Relaxed structures: P63/mmc Sr(10-10) on P21/c Pt5Se4(001)

5 cells of Sr(10-10) on 5 of Pt5Se4(001), with [1-21-3] along [1-10]; the film is strained by +3.6% and −2.7% in the plane and −0.6% along its normal. The learned potential PET-MAD placed the film on the substrate, for up to three pairs of terminations. DFT then relaxed up to 6 Å on each side of the interface, with the rest of the substrate held and the rest of the film rigid, and the same atoms of each slab alone.

The interface (Pt75Se60Sr40), relaxed in r2SCAN+rVV10:
175
Lattice="4.6365 6.6025 0 -13.9094 13.205 0 0 0 40.96" pbc="T T F"
Pt -3.874 4.37 6.536
Pt 0.763 4.37 6.536
Se -2.478 6.333 6.538
Se 2.159 6.333 6.538
Pt -8.51 10.973 6.536
Pt -3.874 10.973 6.536
Se -11.751 12.936 6.538
Se -7.114 12.936 6.538
Se -2.478 12.936 6.538
Pt -8.51 17.575 6.536
Se -0.639 2.389 6.634
Se -5.275 8.992 6.634
Se -0.639 8.992 6.634
Se -9.912 15.594 6.634
Se -5.275 15.594 6.634
Pt -5.467 5.492 8.218
Pt -0.831 5.492 8.218
Pt 3.806 5.492 8.218
Pt -3.863 7.694 8.184
Pt 0.773 7.694 8.184
Pt -10.104 12.094 8.218
Pt -5.467 12.094 8.218
Pt -13.136 14.296 8.184
Pt -8.5 14.296 8.184
Pt -3.863 14.296 8.184
Pt -2.272 3.248 8.255
Pt -6.908 9.85 8.255
Pt -2.272 9.85 8.255
Pt -11.545 16.453 8.255
Pt -6.908 16.453 8.255
Se -4.024 4.181 9.77
Se 0.612 4.181 9.77
Se -6.805 6.825 9.769
Se -2.169 6.825 9.769
Se 2.468 6.825 9.769
Se -8.661 10.784 9.77
Se -4.024 10.784 9.77
Se -11.442 13.427 9.769
Se -6.805 13.427 9.769
Se -8.661 17.387 9.77
Pt -0.752 2.177 10.094
Pt -5.389 8.779 10.094
Pt -0.753 8.779 10.094
Pt -10.025 15.382 10.094
Pt -5.389 15.382 10.094
Pt -3.074 5.485 11.781
Pt 1.563 5.485 11.781
Pt -12.347 12.088 11.781
Pt -7.71 12.088 11.781
Pt -3.074 12.088 11.781
Se 0.176 0.87 12.091
Se -4.46 7.473 12.091
Se 0.176 7.473 12.091
Se -9.097 14.075 12.091
Se -4.46 14.075 12.091
Se -1.693 3.504 12.158
Se -6.33 10.106 12.158
Se -1.693 10.106 12.158
Se -10.966 16.709 12.158
Se -6.33 16.709 12.158
Pt 1.541 2.211 13.698
Pt 0 4.396 13.676
Pt -6.177 6.58 13.653
Pt -1.541 6.58 13.653
Pt 3.096 6.58 13.653
Pt -7.732 8.814 13.698
Pt -3.096 8.814 13.698
Pt 1.541 8.814 13.698
Pt -9.273 10.998 13.676
Pt -4.636 10.998 13.676
Pt 0 10.998 13.676
Pt -10.814 13.183 13.653
Pt -6.177 13.183 13.653
Pt -7.732 15.416 13.698
Pt -9.273 17.601 13.676
Se -2.943 5.288 15.194
Se 1.693 5.288 15.194
Se -12.216 11.89 15.194
Se -7.58 11.89 15.194
Se -2.943 11.89 15.194
Se -0.176 1.319 15.26
Se -4.813 7.922 15.26
Se -0.176 7.922 15.26
Se -9.449 14.524 15.26
Se -4.813 14.524 15.26
Pt -1.563 3.307 15.571
Pt -6.199 9.909 15.571
Pt -1.563 9.909 15.571
Pt -10.836 16.512 15.571
Pt -6.199 16.512 15.571
Pt -3.885 6.602 17.252
Pt 0.754 6.607 17.257
Pt -13.163 13.215 17.259
Pt -8.509 13.234 17.256
Pt -3.886 13.221 17.265
Se -0.59 4.577 17.575
Se -7.109 8.589 17.614
Se -2.489 8.588 17.617
Se 2.161 8.583 17.597
Se -9.892 11.229 17.578
Se -5.233 11.193 17.601
Se -0.62 11.184 17.594
Se -11.763 15.2 17.574
Se -7.08 15.192 17.615
Se -9.874 17.794 17.6
Pt -2.297 5.455 19.039
Pt 2.335 5.47 19.079
Pt -8.487 9.975 19.131
Pt -11.566 12.125 19.094
Pt -6.912 12.121 19.079
Pt -2.313 12.098 19.076
Pt -10.063 14.335 19.123
Pt -0.788 1.079 19.152
Pt 0.779 3.331 19.174
Pt -5.426 7.678 19.177
Pt -0.812 7.679 19.162
Pt -3.858 9.923 19.189
Pt 0.767 9.911 19.17
Pt -5.393 14.311 19.194
Pt -8.457 16.564 19.164
Se -8.559 13.088 20.623
Se -3.899 6.31 20.651
Se 0.669 6.358 20.656
Se -13.212 13.003 20.7
Se -3.908 12.982 20.729
Se -2.166 2.484 20.882
Se -6.956 9.223 20.947
Se -11.483 15.701 20.885
Se -6.771 15.818 20.932
Se -2.269 9.155 21.019
Pt -9.934 11.138 21.044
Pt -0.781 11.064 21.033
Pt -0.776 4.459 21.056
Pt -5.344 11.067 21.069
Pt -9.998 17.634 21.054
Sr 2.928 6.706 22.634
Sr -4.916 8.143 22.638
Sr -9.141 15.288 22.678
Sr -1.059 7.22 22.948
Sr -4.72 14.988 22.887
Sr -3.321 4.138 23.027
Sr -7.477 11.665 22.989
Sr -2.939 11.36 23.229
Sr -11.756 12.092 23.188
Sr 0.804 3.288 23.296
Sr -9.995 17.746 26.124
Sr -4.431 5.956 26.283
Sr 2.111 8.48 26.26
Sr -6.207 9.803 26.26
Sr -8.099 13.825 26.305
Sr -0.223 5.215 27.195
Sr -2.077 9.177 27.195
Sr -10.423 10.497 27.195
Sr -3.932 13.138 27.195
Sr -12.277 14.459 27.195
Sr -3.472 3.9 29.675
Sr 3.019 6.54 29.675
Sr -5.326 7.861 29.675
Sr -7.181 11.822 29.675
Sr -9.036 15.784 29.675
Sr 0.705 3.233 30.871
Sr -1.15 7.194 30.871
Sr -3.004 11.156 30.871
Sr -11.35 12.476 30.871
Sr -4.859 15.117 30.871
Sr -4.39 5.878 33.321
Sr 2.101 8.518 33.321
Sr -6.245 9.839 33.321
Sr -8.099 13.801 33.321
Sr -9.954 17.762 33.321
Sr -0.216 5.21 34.462
Sr -2.07 9.172 34.462
Sr -10.416 10.492 34.462
Sr -3.925 13.133 34.462
Sr -12.271 14.454 34.462

The strained slab of P63/mmc Sr(10-10) alone (Sr40), relaxed in r2SCAN+rVV10:
40
Lattice="4.6365 6.6025 0 -13.9094 13.205 0 0 0 25.6" pbc="T T F"
Sr -3.426 3.884 6.786
Sr 3.063 6.525 6.776
Sr -5.277 7.849 6.796
Sr -7.134 11.808 6.788
Sr -8.995 15.764 6.783
Sr 0.742 3.228 7.918
Sr -1.106 7.193 7.917
Sr -2.962 11.152 7.914
Sr -11.316 12.47 7.919
Sr -4.817 15.117 7.918
Sr -4.357 5.872 10.379
Sr 2.135 8.51 10.374
Sr -6.213 9.836 10.38
Sr -8.068 13.796 10.372
Sr -9.923 17.756 10.37
Sr -0.186 5.214 11.558
Sr -2.041 9.175 11.558
Sr -10.386 10.496 11.558
Sr -3.896 13.137 11.558
Sr -12.241 14.457 11.558
Sr -3.435 3.898 14.037
Sr 3.056 6.539 14.037
Sr -5.29 7.86 14.037
Sr -7.144 11.821 14.037
Sr -8.999 15.783 14.037
Sr 0.741 3.232 15.233
Sr -1.113 7.193 15.233
Sr -2.968 11.155 15.233
Sr -11.313 12.475 15.233
Sr -4.823 15.116 15.233
Sr -4.354 5.876 17.683
Sr 2.137 8.517 17.683
Sr -6.208 9.838 17.683
Sr -8.063 13.799 17.683
Sr -9.918 17.761 17.683
Sr -0.179 5.209 18.824
Sr -2.034 9.17 18.824
Sr -10.38 10.491 18.824
Sr -3.889 13.132 18.824
Sr -12.234 14.453 18.824
